Relaxed structures from a DFT study of H2 adsorbed on Mo(321)

They can include metastable forms and reference structures, such as a clean host or a free molecule. Learned potentials proposed many of the starting structures, and made any amorphous part.

A slab (H2Mo66), relaxed in rev-vdW-DF2 with the first 30 atoms held:
68
Lattice="9.9571 0 0 -1.9914 11.1768 0 0 0 22.5" pbc="T T F"
Mo 0 0 6
Mo 7.966 1.863 6
Mo 5.974 3.726 6
Mo 3.983 5.588 6
Mo 1.991 7.451 6
Mo 0 9.314 6
Mo 2.987 0.532 6.841
Mo 0.996 2.395 6.841
Mo 8.961 4.258 6.841
Mo 6.97 6.121 6.841
Mo 4.978 7.983 6.841
Mo 2.987 9.846 6.841
Mo 5.974 1.065 7.683
Mo 3.983 2.927 7.683
Mo 1.991 4.79 7.683
Mo 0 6.653 7.683
Mo 7.966 8.516 7.683
Mo 5.974 10.379 7.683
Mo 8.961 1.597 8.525
Mo 6.97 3.46 8.525
Mo 4.978 5.322 8.525
Mo 2.987 7.185 8.525
Mo 0.996 9.048 8.525
Mo -0.996 10.911 8.525
Mo 3.983 0.266 9.366
Mo 1.991 2.129 9.366
Mo 0 3.992 9.366
Mo 7.966 5.854 9.366
Mo 5.974 7.717 9.366
Mo 3.983 9.58 9.366
Mo 6.993 0.793 10.217
Mo 5.003 2.654 10.217
Mo 3.007 4.516 10.218
Mo 1.013 6.375 10.217
Mo -0.977 8.244 10.216
Mo 6.992 10.106 10.216
Mo 0.042 1.306 11.07
Mo 8.009 3.169 11.07
Mo 6.01 5.034 11.067
Mo 4.02 6.891 11.072
Mo 2.029 8.751 11.072
Mo 0.04 10.617 11.069
Mo 3.027 1.842 11.905
Mo 1.035 3.709 11.911
Mo -0.974 5.566 11.865
Mo 6.997 7.44 11.898
Mo 5.017 9.295 11.908
Mo 3.022 11.156 11.904
Mo 7.99 0.517 12.772
Mo 6.003 2.383 12.77
Mo 4.007 4.236 12.777
Mo 2.006 6.094 12.791
Mo 0.017 7.955 12.762
Mo 7.989 9.829 12.774
Mo 0.969 1.088 13.48
Mo 8.947 2.963 13.496
Mo 6.959 4.818 13.459
Mo 4.946 6.681 13.48
Mo 2.955 8.536 13.481
Mo 0.962 10.396 13.478
Mo 3.957 1.573 14.225
Mo 7.929 7.189 14.22
Mo 5.967 9.018 14.236
Mo 3.961 10.884 14.215
Mo 1.996 3.418 14.257
Mo 0.024 5.256 14.276
H -0.453 6.065 15.942
H 0.187 5.501 16.162

A slab (H2Mo66), relaxed in rev-vdW-DF2 with the first 30 atoms held:
68
Lattice="9.9571 0 0 -1.9914 11.1768 0 0 0 22.5" pbc="T T F"
Mo 0 0 6
Mo 7.966 1.863 6
Mo 5.974 3.726 6
Mo 3.983 5.588 6
Mo 1.991 7.451 6
Mo 0 9.314 6
Mo 2.987 0.532 6.841
Mo 0.996 2.395 6.841
Mo 8.961 4.258 6.841
Mo 6.97 6.121 6.841
Mo 4.978 7.983 6.841
Mo 2.987 9.846 6.841
Mo 5.974 1.065 7.683
Mo 3.983 2.927 7.683
Mo 1.991 4.79 7.683
Mo 0 6.653 7.683
Mo 7.966 8.516 7.683
Mo 5.974 10.379 7.683
Mo 8.961 1.597 8.525
Mo 6.97 3.46 8.525
Mo 4.978 5.322 8.525
Mo 2.987 7.185 8.525
Mo 0.996 9.048 8.525
Mo -0.996 10.911 8.525
Mo 3.983 0.266 9.366
Mo 1.991 2.129 9.366
Mo 0 3.992 9.366
Mo 7.966 5.854 9.366
Mo 5.974 7.717 9.366
Mo 3.983 9.58 9.366
Mo 6.99 0.791 10.218
Mo 4.996 2.65 10.217
Mo 3.006 4.518 10.216
Mo 1.018 6.381 10.216
Mo -0.973 8.245 10.217
Mo 6.994 10.105 10.217
Mo 0.035 1.308 11.067
Mo 8.003 3.165 11.072
Mo 6.012 5.025 11.072
Mo 4.022 6.891 11.069
Mo 2.033 8.758 11.07
Mo 0.044 10.62 11.07
Mo 3.009 1.841 11.866
Mo 1.023 3.715 11.898
Mo -0.958 5.57 11.908
Mo 7.005 7.43 11.904
Mo 5.018 9.293 11.905
Mo 3.026 11.16 11.911
Mo 7.989 0.51 12.777
Mo 5.989 2.368 12.791
Mo 3.999 4.229 12.762
Mo 2.015 6.103 12.773
Mo 0.024 7.968 12.772
Mo 7.994 9.834 12.77
Mo 0.984 1.093 13.459
Mo 8.928 2.955 13.48
Mo 6.938 4.811 13.481
Mo 4.945 6.67 13.478
Mo 2.96 8.539 13.48
Mo 0.981 10.414 13.496
Mo 1.954 3.464 14.219
Mo -0.007 5.293 14.236
Mo 7.944 7.158 14.215
Mo 5.949 9.024 14.225
Mo 4.006 1.528 14.277
Mo 3.987 10.869 14.257
H 3.523 2.319 15.954
H 4.16 1.752 16.169

A slab (H2Mo66), relaxed in rev-vdW-DF2 with the first 30 atoms held:
68
Lattice="9.9571 0 0 -1.9914 11.1768 0 0 0 22.5" pbc="T T F"
Mo 0 0 6
Mo 7.966 1.863 6
Mo 5.974 3.726 6
Mo 3.983 5.588 6
Mo 1.991 7.451 6
Mo 0 9.314 6
Mo 2.987 0.532 6.841
Mo 0.996 2.395 6.841
Mo 8.961 4.258 6.841
Mo 6.97 6.121 6.841
Mo 4.978 7.983 6.841
Mo 2.987 9.846 6.841
Mo 5.974 1.065 7.683
Mo 3.983 2.927 7.683
Mo 1.991 4.79 7.683
Mo 0 6.653 7.683
Mo 7.966 8.516 7.683
Mo 5.974 10.379 7.683
Mo 8.961 1.597 8.525
Mo 6.97 3.46 8.525
Mo 4.978 5.322 8.525
Mo 2.987 7.185 8.525
Mo 0.996 9.048 8.525
Mo -0.996 10.911 8.525
Mo 3.983 0.266 9.366
Mo 1.991 2.129 9.366
Mo 0 3.992 9.366
Mo 7.966 5.854 9.366
Mo 5.974 7.717 9.366
Mo 3.983 9.58 9.366
Mo 6.99 0.791 10.218
Mo 4.995 2.65 10.217
Mo 3.006 4.519 10.216
Mo 1.018 6.381 10.216
Mo -0.973 8.245 10.217
Mo 6.994 10.105 10.217
Mo 0.035 1.308 11.067
Mo 8.003 3.165 11.072
Mo 6.012 5.025 11.072
Mo 4.022 6.891 11.069
Mo 2.033 8.758 11.07
Mo 0.044 10.621 11.07
Mo 3.009 1.841 11.865
Mo 1.022 3.715 11.898
Mo -0.958 5.57 11.908
Mo 7.005 7.431 11.904
Mo 5.018 9.293 11.905
Mo 3.026 11.16 11.911
Mo 7.99 0.511 12.777
Mo 5.989 2.368 12.79
Mo 3.999 4.229 12.762
Mo 2.015 6.104 12.773
Mo 0.024 7.968 12.772
Mo 7.994 9.835 12.77
Mo 0.985 1.093 13.459
Mo 8.929 2.956 13.48
Mo 6.938 4.811 13.48
Mo 4.944 6.67 13.477
Mo 2.96 8.539 13.48
Mo 0.981 10.414 13.496
Mo 1.954 3.464 14.22
Mo -0.007 5.293 14.236
Mo 7.944 7.158 14.215
Mo 5.949 9.024 14.225
Mo 4.007 1.531 14.275
Mo 3.988 10.869 14.257
H 3.542 2.344 15.946
H 4.186 1.781 16.161

A slab (H2Mo66), relaxed in rev-vdW-DF2 with the first 30 atoms held:
68
Lattice="9.9571 0 0 -1.9914 11.1768 0 0 0 22.5" pbc="T T F"
Mo 0 0 6
Mo 7.966 1.863 6
Mo 5.974 3.726 6
Mo 3.983 5.588 6
Mo 1.991 7.451 6
Mo 0 9.314 6
Mo 2.987 0.532 6.841
Mo 0.996 2.395 6.841
Mo 8.961 4.258 6.841
Mo 6.97 6.121 6.841
Mo 4.978 7.983 6.841
Mo 2.987 9.846 6.841
Mo 5.974 1.065 7.683
Mo 3.983 2.927 7.683
Mo 1.991 4.79 7.683
Mo 0 6.653 7.683
Mo 7.966 8.516 7.683
Mo 5.974 10.379 7.683
Mo 8.961 1.597 8.525
Mo 6.97 3.46 8.525
Mo 4.978 5.322 8.525
Mo 2.987 7.185 8.525
Mo 0.996 9.048 8.525
Mo -0.996 10.911 8.525
Mo 3.983 0.266 9.366
Mo 1.991 2.129 9.366
Mo 0 3.992 9.366
Mo 7.966 5.854 9.366
Mo 5.974 7.717 9.366
Mo 3.983 9.58 9.366
Mo 6.992 0.788 10.215
Mo 4.999 2.653 10.213
Mo 3.009 4.514 10.216
Mo 1.017 6.38 10.221
Mo -0.972 8.237 10.221
Mo 6.993 10.103 10.223
Mo 0.032 10.614 11.049
Mo 0.041 1.303 11.075
Mo 8.005 3.166 11.071
Mo 6.013 5.031 11.069
Mo 4.022 6.891 11.066
Mo 2.026 8.763 11.076
Mo 3.027 1.834 11.913
Mo 1.038 3.703 11.906
Mo -0.954 5.56 11.906
Mo 7.007 7.425 11.905
Mo 5.013 9.288 11.909
Mo 3.031 11.163 11.904
Mo 7.986 0.516 12.775
Mo 6.003 2.385 12.771
Mo 4.012 4.241 12.772
Mo 2.02 6.105 12.777
Mo 0.022 7.965 12.786
Mo 7.982 9.833 12.753
Mo 0.953 1.099 13.484
Mo 8.931 2.947 13.489
Mo 6.94 4.81 13.486
Mo 4.947 6.665 13.49
Mo 2.981 8.519 13.474
Mo 0.967 10.384 13.536
Mo 3.971 1.596 14.228
Mo 1.974 3.445 14.226
Mo -0.02 5.286 14.226
Mo 7.947 7.151 14.219
Mo 5.964 9.018 14.217
Mo 3.968 10.903 14.221
H 0.451 9.48 15.142
H 0.47 10.31 15.381

A slab (H2Mo66), relaxed in rev-vdW-DF2 with the first 30 atoms held:
68
Lattice="9.9571 0 0 -1.9914 11.1768 0 0 0 22.5" pbc="T T F"
Mo 0 0 6
Mo 7.966 1.863 6
Mo 5.974 3.726 6
Mo 3.983 5.588 6
Mo 1.991 7.451 6
Mo 0 9.314 6
Mo 2.987 0.532 6.841
Mo 0.996 2.395 6.841
Mo 8.961 4.258 6.841
Mo 6.97 6.121 6.841
Mo 4.978 7.983 6.841
Mo 2.987 9.846 6.841
Mo 5.974 1.065 7.683
Mo 3.983 2.927 7.683
Mo 1.991 4.79 7.683
Mo 0 6.653 7.683
Mo 7.966 8.516 7.683
Mo 5.974 10.379 7.683
Mo 8.961 1.597 8.525
Mo 6.97 3.46 8.525
Mo 4.978 5.322 8.525
Mo 2.987 7.185 8.525
Mo 0.996 9.048 8.525
Mo -0.996 10.911 8.525
Mo 3.983 0.266 9.366
Mo 1.991 2.129 9.366
Mo 0 3.992 9.366
Mo 7.966 5.854 9.366
Mo 5.974 7.717 9.366
Mo 3.983 9.58 9.366
Mo 6.989 0.793 10.216
Mo 5.001 2.655 10.216
Mo 3.01 4.519 10.217
Mo 1.02 6.38 10.217
Mo -0.976 8.242 10.218
Mo 6.987 10.101 10.217
Mo 0.038 1.3 11.072
Mo 8.005 3.166 11.069
Mo 6.016 5.032 11.07
Mo 4.026 6.895 11.07
Mo 2.027 8.759 11.067
Mo 0.037 10.616 11.072
Mo 3.025 1.844 11.909
Mo 1.031 3.705 11.904
Mo -0.956 5.568 11.905
Mo 7.009 7.434 11.911
Mo 5.001 9.292 11.866
Mo 3.014 11.166 11.898
Mo 7.982 0.504 12.762
Mo 5.998 2.378 12.774
Mo 4.007 4.242 12.771
Mo 2.02 6.109 12.77
Mo 0.024 7.962 12.777
Mo 7.98 9.819 12.791
Mo 0.964 1.085 13.481
Mo 8.928 2.945 13.477
Mo 6.943 4.814 13.48
Mo 4.964 6.689 13.496
Mo 2.976 8.544 13.459
Mo 0.963 10.407 13.48
Mo 3.976 1.567 14.236
Mo 1.97 3.433 14.215
Mo -0.026 5.299 14.225
Mo 3.946 10.914 14.219
Mo 7.97 7.143 14.257
Mo 5.999 8.98 14.276
H 5.522 9.787 15.946
H 6.158 9.22 16.165
